Relaxed surfaces of SrCdS2 (R-3m)

Miller indices refer to the conventional cell with roughly a = 4.1 Å, c = 19.8 Å. A slab's termination, or an adsorbate's site, needn't be the most stable one. Unless it was free, the lattice is the bulk crystal's, which may come from another functional.

A (10-14) slab (5 Cd, 10 S and 5 Sr atoms), relaxed in r2SCAN+rVV10:
20
Lattice="4.0796 0 0 0 8.0035 0 0 0 27.0109" pbc="T T F"
Sr 2.04 1.745 7.721
S 0 3.932 7.661
S 0 7.609 7.823
Cd 2.04 5.76 8
Sr 0 3.824 10.632
S 2.04 5.968 10.617
Cd 0 7.874 10.561
S 2.04 1.709 10.661
S 0 0.073 13.4
Cd 2.04 1.922 13.505
Sr 2.04 5.924 13.505
S 0 3.772 13.611
Sr 0 0.021 16.379
S 2.04 2.136 16.35
S 2.04 5.88 16.394
Cd 0 3.974 16.45
Cd 2.04 6.089 19.011
S 0 4.239 19.188
Sr 2.04 2.1 19.29
S 0 7.916 19.35

A (10-17) slab (14 Cd, 28 S and 14 Sr atoms), relaxed in r2SCAN+rVV10:
56
Lattice="8.1591 0 0 -2.0398 10.4797 0 0 0 30.6694" pbc="T T F"
S 6.149 3.929 8.072
S 2.017 3.95 8.066
Cd -0.005 5.306 8.195
Sr 0.02 1.918 8.743
Sr 4.068 2.043 8.688
S 6.094 0.054 9.441
S 0.027 10.437 9.445
S -0.008 6.952 10.146
Cd 2.108 8.857 10.106
Cd 6.049 8.855 10.095
S 4.085 7.059 10.331
Sr 2.119 4.915 10.859
Sr 6.04 4.898 10.862
S 4.068 2.84 11.553
S 0.012 2.894 11.557
Cd 2.034 1.075 11.983
Cd 6.129 1.102 11.99
S 2.02 9.708 12.574
S 6.139 9.719 12.558
Sr 0 7.639 13.149
Sr 4.079 7.674 13.206
S 2.04 5.637 13.78
S 6.118 5.628 13.782
Cd 0.008 3.833 14.192
Cd 4.072 3.837 14.225
S 6.115 2.021 14.613
S 2.044 2.047 14.667
Sr 0.009 0.004 15.332
Sr 2.031 10.476 15.337
S -0.004 8.433 16.002
S 4.083 8.459 16.056
Cd 6.127 6.643 16.444
Cd 2.031 6.647 16.477
S 0 4.843 16.889
S 4.08 4.851 16.887
Sr 2.04 2.841 17.521
Sr 6.12 2.806 17.464
S 0.02 0.772 18.096
S 4.06 0.76 18.111
Cd 0.006 9.405 18.687
Cd 4.07 9.378 18.68
S 2.028 7.586 19.112
S 6.131 7.64 19.116
Sr -0.079 5.565 19.81
Sr 4.159 5.582 19.808
S 6.114 3.421 20.338
S 2.048 3.528 20.523
Cd -0.068 1.623 20.564
Cd 4.15 1.624 20.574
S 2.013 0.043 21.225
S 4.104 10.426 21.229
Sr 2.019 8.562 21.926
Sr 6.13 8.437 21.981
Cd 2.045 5.173 22.474
S 0.022 6.53 22.603
S 4.049 6.551 22.597
